Relaxed structures from a DFT study of TaCl5 adsorbed on Ru(0001), with a full layer of H in fcc hollows

They can include metastable forms and reference structures, such as a clean host or a free molecule. Learned potentials proposed many of the starting structures, and made any amorphous part.

A slab (Cl5H16Ru64Ta), relaxed in r2SCAN+rVV10 with the first 32 atoms held:
86
Lattice="10.788 0 0 -5.394 9.3427 0 0 0 28" pbc="T T F"
Ru 0 1.557 5
Ru 2.697 1.557 5
Ru 5.394 1.557 5
Ru 8.091 1.557 5
Ru -1.349 3.893 5
Ru 1.349 3.893 5
Ru 4.045 3.893 5
Ru 6.743 3.893 5
Ru -2.697 6.229 5
Ru 0 6.229 5
Ru 2.697 6.229 5
Ru 5.394 6.229 5
Ru -4.045 8.564 5
Ru -1.349 8.564 5
Ru 1.349 8.564 5
Ru 4.045 8.564 5
Ru 1.349 0.779 7.126
Ru 4.045 0.779 7.126
Ru 6.743 0.779 7.126
Ru 9.44 0.779 7.126
Ru 0 3.114 7.126
Ru 2.697 3.114 7.126
Ru 5.394 3.114 7.126
Ru 8.091 3.114 7.126
Ru -1.349 5.45 7.126
Ru 1.349 5.45 7.126
Ru 4.045 5.45 7.126
Ru 6.743 5.45 7.126
Ru -2.697 7.786 7.126
Ru 0 7.786 7.126
Ru 2.697 7.786 7.126
Ru 5.394 7.786 7.126
Ru 0.005 1.554 9.233
Ru 2.702 1.555 9.233
Ru 5.399 1.555 9.231
Ru 8.097 1.555 9.231
Ru -1.344 3.891 9.229
Ru 1.353 3.891 9.232
Ru 4.051 3.89 9.231
Ru 6.746 3.89 9.236
Ru -2.693 6.225 9.232
Ru 0.005 6.226 9.232
Ru 2.701 6.226 9.233
Ru 5.4 6.226 9.23
Ru -4.04 8.562 9.232
Ru -1.344 8.561 9.231
Ru 1.354 8.562 9.232
Ru 4.049 8.561 9.234
Ru 1.356 0.774 11.335
Ru 4.051 0.777 11.34
Ru 6.751 0.773 11.337
Ru 9.446 0.776 11.338
Ru 0.005 3.111 11.337
Ru 2.704 3.108 11.335
Ru 5.402 3.113 11.337
Ru 8.1 3.109 11.338
Ru -1.341 5.445 11.338
Ru 1.354 5.448 11.337
Ru 4.054 5.445 11.336
Ru 6.749 5.448 11.339
Ru -2.69 7.779 11.336
Ru 0.009 7.78 11.336
Ru 2.703 7.782 11.339
Ru 5.402 7.779 11.337
H 5.403 0.005 12.364
H -1.335 2.33 12.378
H 1.346 2.34 12.36
H 4.047 2.31 12.373
H 6.761 2.327 12.367
H -2.689 4.665 12.373
H 0.012 4.664 12.377
H 2.709 4.682 12.361
H 5.402 4.672 12.376
H -4.035 7.008 12.378
H -1.341 7.002 12.371
H 1.359 6.999 12.377
H 4.057 6.999 12.374
H -2.665 9.326 12.361
H 2.707 9.338 12.375
H 5.388 9.327 12.362
Cl 1.338 0.44 15.087
Cl 2.38 3.438 15.1
Cl 5.385 2.407 15.228
Cl -1.053 8.746 15.163
Ta 3.345 1.421 15.672
Cl 3.264 1.416 17.901

A slab (Cl5H16Ru64Ta), relaxed in r2SCAN+rVV10 with the first 32 atoms held:
86
Lattice="10.788 0 0 -5.394 9.3427 0 0 0 28" pbc="T T F"
Ru 0 1.557 5
Ru 2.697 1.557 5
Ru 5.394 1.557 5
Ru 8.091 1.557 5
Ru -1.349 3.893 5
Ru 1.349 3.893 5
Ru 4.045 3.893 5
Ru 6.743 3.893 5
Ru -2.697 6.229 5
Ru 0 6.229 5
Ru 2.697 6.229 5
Ru 5.394 6.229 5
Ru -4.045 8.564 5
Ru -1.349 8.564 5
Ru 1.349 8.564 5
Ru 4.045 8.564 5
Ru 1.349 0.779 7.126
Ru 4.045 0.779 7.126
Ru 6.743 0.779 7.126
Ru 9.44 0.779 7.126
Ru 0 3.114 7.126
Ru 2.697 3.114 7.126
Ru 5.394 3.114 7.126
Ru 8.091 3.114 7.126
Ru -1.349 5.45 7.126
Ru 1.349 5.45 7.126
Ru 4.045 5.45 7.126
Ru 6.743 5.45 7.126
Ru -2.697 7.786 7.126
Ru 0 7.786 7.126
Ru 2.697 7.786 7.126
Ru 5.394 7.786 7.126
Ru 0.006 1.554 9.232
Ru 2.701 1.554 9.237
Ru 5.399 1.555 9.23
Ru 8.096 1.555 9.232
Ru -1.344 3.89 9.232
Ru 1.355 3.891 9.23
Ru 4.05 3.889 9.231
Ru 6.748 3.89 9.232
Ru -2.692 6.226 9.232
Ru 0.004 6.225 9.234
Ru 2.702 6.226 9.233
Ru 5.399 6.225 9.232
Ru -4.041 8.562 9.232
Ru -1.342 8.562 9.23
Ru 1.354 8.561 9.233
Ru 4.051 8.562 9.232
Ru 1.357 0.775 11.336
Ru 4.054 0.773 11.338
Ru 6.748 0.775 11.338
Ru 9.448 0.771 11.338
Ru 0.009 3.11 11.336
Ru 2.704 3.112 11.339
Ru 5.402 3.11 11.338
Ru 8.097 3.113 11.336
Ru -1.341 5.446 11.339
Ru 1.357 5.444 11.339
Ru 4.053 5.445 11.338
Ru 6.752 5.443 11.335
Ru -2.688 7.782 11.336
Ru 0.006 7.783 11.338
Ru 2.704 7.78 11.335
Ru 5.399 7.784 11.338
H 8.096 0.011 12.364
H -1.333 2.337 12.356
H 1.357 2.342 12.37
H 4.052 2.328 12.374
H 6.754 2.329 12.374
H -2.687 4.666 12.378
H 0.01 4.665 12.374
H 2.709 4.669 12.378
H 5.404 4.668 12.374
H -4.028 7.005 12.357
H -1.34 7.001 12.375
H 1.348 6.995 12.368
H 4.067 6.989 12.365
H -2.676 9.33 12.369
H 0.014 9.336 12.378
H 5.384 9.324 12.378
Cl 1.352 0.714 15.129
Cl 2.812 7.904 15.114
Cl 9.089 1.613 15.165
Cl 5.858 7.001 15.161
Ta 4.779 8.979 15.667
Cl 4.773 8.973 17.899

A slab (Cl5H16Ru64Ta), relaxed in r2SCAN+rVV10 with the first 32 atoms held:
86
Lattice="10.788 0 0 -5.394 9.3427 0 0 0 28" pbc="T T F"
Ru 0 1.557 5
Ru 2.697 1.557 5
Ru 5.394 1.557 5
Ru 8.091 1.557 5
Ru -1.349 3.893 5
Ru 1.349 3.893 5
Ru 4.045 3.893 5
Ru 6.743 3.893 5
Ru -2.697 6.229 5
Ru 0 6.229 5
Ru 2.697 6.229 5
Ru 5.394 6.229 5
Ru -4.045 8.564 5
Ru -1.349 8.564 5
Ru 1.349 8.564 5
Ru 4.045 8.564 5
Ru 1.349 0.779 7.126
Ru 4.045 0.779 7.126
Ru 6.743 0.779 7.126
Ru 9.44 0.779 7.126
Ru 0 3.114 7.126
Ru 2.697 3.114 7.126
Ru 5.394 3.114 7.126
Ru 8.091 3.114 7.126
Ru -1.349 5.45 7.126
Ru 1.349 5.45 7.126
Ru 4.045 5.45 7.126
Ru 6.743 5.45 7.126
Ru -2.697 7.786 7.126
Ru 0 7.786 7.126
Ru 2.697 7.786 7.126
Ru 5.394 7.786 7.126
Ru 0.004 1.554 9.234
Ru 2.703 1.555 9.232
Ru 5.399 1.554 9.23
Ru 8.096 1.555 9.232
Ru -1.343 3.89 9.232
Ru 1.353 3.89 9.235
Ru 4.05 3.89 9.232
Ru 6.748 3.89 9.23
Ru -2.692 6.227 9.234
Ru 0.005 6.226 9.228
Ru 2.702 6.226 9.235
Ru 5.399 6.225 9.231
Ru -4.04 8.561 9.231
Ru -1.344 8.561 9.234
Ru 1.354 8.561 9.232
Ru 4.05 8.562 9.233
Ru 1.357 0.774 11.337
Ru 4.051 0.772 11.334
Ru 6.752 0.774 11.335
Ru 9.446 0.775 11.34
Ru 0.006 3.11 11.339
Ru 2.704 3.11 11.335
Ru 5.399 3.112 11.342
Ru 8.1 3.109 11.335
Ru -1.34 5.446 11.337
Ru 1.355 5.446 11.339
Ru 4.053 5.446 11.335
Ru 6.751 5.449 11.334
Ru -2.691 7.782 11.34
Ru 0.008 7.78 11.337
Ru 2.704 7.783 11.339
Ru 5.403 7.781 11.337
H 2.708 -0.001 12.378
H -1.339 2.331 12.377
H 1.346 2.324 12.364
H 4.079 2.334 12.366
H 6.743 2.336 12.367
H 5.411 4.643 12.367
H -2.679 4.671 12.362
H 0.011 4.664 12.377
H 2.694 4.674 12.366
H -4.039 6.999 12.378
H -1.338 7.001 12.374
H 1.361 7.002 12.377
H 4.055 7.016 12.364
H -5.383 9.336 12.373
H 0.01 9.328 12.362
H 2.706 9.337 12.377
Cl 5.432 1.281 15.149
Cl 2.675 2.867 15.101
Cl 4.255 5.621 15.103
Cl 7.016 4.041 15.151
Ta 4.84 3.455 15.649
Cl 4.811 3.471 17.881

A slab (Cl5H16Ru64Ta), relaxed in rev-vdW-DF2 with the first 32 atoms held:
86
Lattice="10.8452 0 0 -5.4226 9.3922 0 0 0 28.1484" pbc="T T F"
Ru 0 1.565 5.027
Ru 2.711 1.565 5.027
Ru 5.423 1.565 5.027
Ru 8.134 1.565 5.027
Ru -1.356 3.914 5.027
Ru 1.356 3.914 5.027
Ru 4.066 3.914 5.027
Ru 6.779 3.914 5.027
Ru -2.711 6.262 5.027
Ru 0 6.262 5.027
Ru 2.711 6.262 5.027
Ru 5.423 6.262 5.027
Ru -4.066 8.609 5.027
Ru -1.356 8.609 5.027
Ru 1.356 8.609 5.027
Ru 4.066 8.609 5.027
Ru 1.356 0.783 7.164
Ru 4.066 0.783 7.164
Ru 6.779 0.783 7.164
Ru 9.49 0.783 7.164
Ru 0 3.131 7.164
Ru 2.711 3.131 7.164
Ru 5.423 3.131 7.164
Ru 8.134 3.131 7.164
Ru -1.356 5.479 7.164
Ru 1.356 5.479 7.164
Ru 4.066 5.479 7.164
Ru 6.779 5.479 7.164
Ru -2.711 7.827 7.164
Ru 0 7.827 7.164
Ru 2.711 7.827 7.164
Ru 5.423 7.827 7.164
Ru 0.004 1.562 9.282
Ru 2.716 1.563 9.28
Ru 5.428 1.562 9.279
Ru 8.139 1.563 9.281
Ru -1.35 3.911 9.28
Ru 1.36 3.911 9.282
Ru 4.072 3.911 9.28
Ru 6.784 3.911 9.279
Ru -2.707 6.26 9.282
Ru 0.005 6.259 9.278
Ru 2.716 6.259 9.282
Ru 5.427 6.258 9.28
Ru -4.062 8.607 9.28
Ru -1.351 8.607 9.282
Ru 1.361 8.607 9.28
Ru 4.072 8.608 9.282
Ru 1.363 0.778 11.396
Ru 4.072 0.777 11.393
Ru 6.786 0.779 11.395
Ru 9.495 0.779 11.398
Ru 0.005 3.127 11.397
Ru 2.718 3.127 11.393
Ru 5.427 3.128 11.398
Ru 8.141 3.126 11.395
Ru -1.349 5.475 11.396
Ru 1.361 5.475 11.397
Ru 4.074 5.475 11.393
Ru 6.786 5.477 11.393
Ru -2.706 7.824 11.398
Ru 0.007 7.823 11.396
Ru 2.717 7.824 11.397
Ru 5.43 7.823 11.396
H -1.348 2.344 12.444
H 1.356 2.338 12.433
H 4.09 2.348 12.436
H 6.781 2.347 12.437
H -2.698 4.693 12.435
H 0.01 4.69 12.444
H 2.71 4.695 12.434
H 5.436 4.678 12.434
H -4.061 7.037 12.445
H -1.347 7.039 12.442
H 1.366 7.039 12.444
H 4.076 7.049 12.434
H -5.413 9.387 12.441
H -2.702 9.391 12.445
H 0.01 9.382 12.435
H 2.719 9.387 12.444
Cl 2.51 2.869 15.24
Cl 4.063 5.646 15.225
Cl 5.292 1.312 15.284
Cl 6.848 4.098 15.281
Ta 4.675 3.485 15.799
Cl 4.643 3.51 18.042

A slab (Cl5H16Ru64Ta), relaxed in vdW-DF2 with the first 32 atoms held:
86
Lattice="11.1785 0 0 -5.5893 9.6809 0 0 0 29.0136" pbc="T T F"
Ru 0 1.613 5.181
Ru 2.795 1.613 5.181
Ru 5.589 1.613 5.181
Ru 8.384 1.613 5.181
Ru -1.398 4.034 5.181
Ru 1.398 4.034 5.181
Ru 4.191 4.034 5.181
Ru 6.987 4.034 5.181
Ru -2.795 6.455 5.181
Ru 0 6.455 5.181
Ru 2.795 6.455 5.181
Ru 5.589 6.455 5.181
Ru -4.191 8.874 5.181
Ru -1.398 8.874 5.181
Ru 1.398 8.874 5.181
Ru 4.191 8.874 5.181
Ru 1.398 0.807 7.384
Ru 4.191 0.807 7.384
Ru 6.987 0.807 7.384
Ru 9.782 0.807 7.384
Ru 0 3.227 7.384
Ru 2.795 3.227 7.384
Ru 5.589 3.227 7.384
Ru 8.384 3.227 7.384
Ru -1.398 5.647 7.384
Ru 1.398 5.647 7.384
Ru 4.191 5.647 7.384
Ru 6.987 5.647 7.384
Ru -2.795 8.068 7.384
Ru 0 8.068 7.384
Ru 2.795 8.068 7.384
Ru 5.589 8.068 7.384
Ru 0.005 1.61 9.567
Ru 2.8 1.61 9.565
Ru 5.595 1.61 9.563
Ru 8.389 1.61 9.566
Ru -1.392 4.031 9.566
Ru 1.402 4.031 9.567
Ru 4.197 4.031 9.564
Ru 6.993 4.031 9.563
Ru -2.789 6.452 9.567
Ru 0.005 6.451 9.563
Ru 2.8 6.452 9.567
Ru 5.595 6.451 9.565
Ru -4.186 8.871 9.566
Ru -1.392 8.871 9.567
Ru 1.403 8.871 9.566
Ru 4.197 8.872 9.567
Ru 1.405 0.803 11.747
Ru 4.197 0.801 11.743
Ru 6.994 0.803 11.745
Ru 9.786 0.804 11.749
Ru 0.005 3.223 11.749
Ru 2.8 3.224 11.743
Ru 5.593 3.224 11.746
Ru 8.391 3.223 11.745
Ru -1.391 5.644 11.748
Ru 1.402 5.644 11.748
Ru 4.198 5.644 11.743
Ru 6.994 5.645 11.744
Ru -2.789 8.064 11.749
Ru 0.006 8.063 11.748
Ru 2.8 8.064 11.749
Ru 5.596 8.063 11.748
H -1.392 2.417 12.772
H 1.398 2.414 12.765
H 4.213 2.424 12.764
H 6.985 2.421 12.763
H -2.786 4.839 12.764
H 0.007 4.836 12.772
H 2.793 4.839 12.763
H 5.598 4.822 12.762
H -4.188 7.255 12.772
H -1.392 7.258 12.771
H 1.404 7.257 12.772
H 4.198 7.263 12.767
H -5.583 9.677 12.77
H -2.788 9.68 12.772
H 0.005 9.672 12.762
H 2.8 9.678 12.772
Cl 4.314 5.629 15.734
Cl 5.658 1.251 15.767
Cl 2.795 2.769 15.751
Cl 7.181 4.113 15.776
Ta 4.984 3.442 16.314
Cl 4.968 3.452 18.594
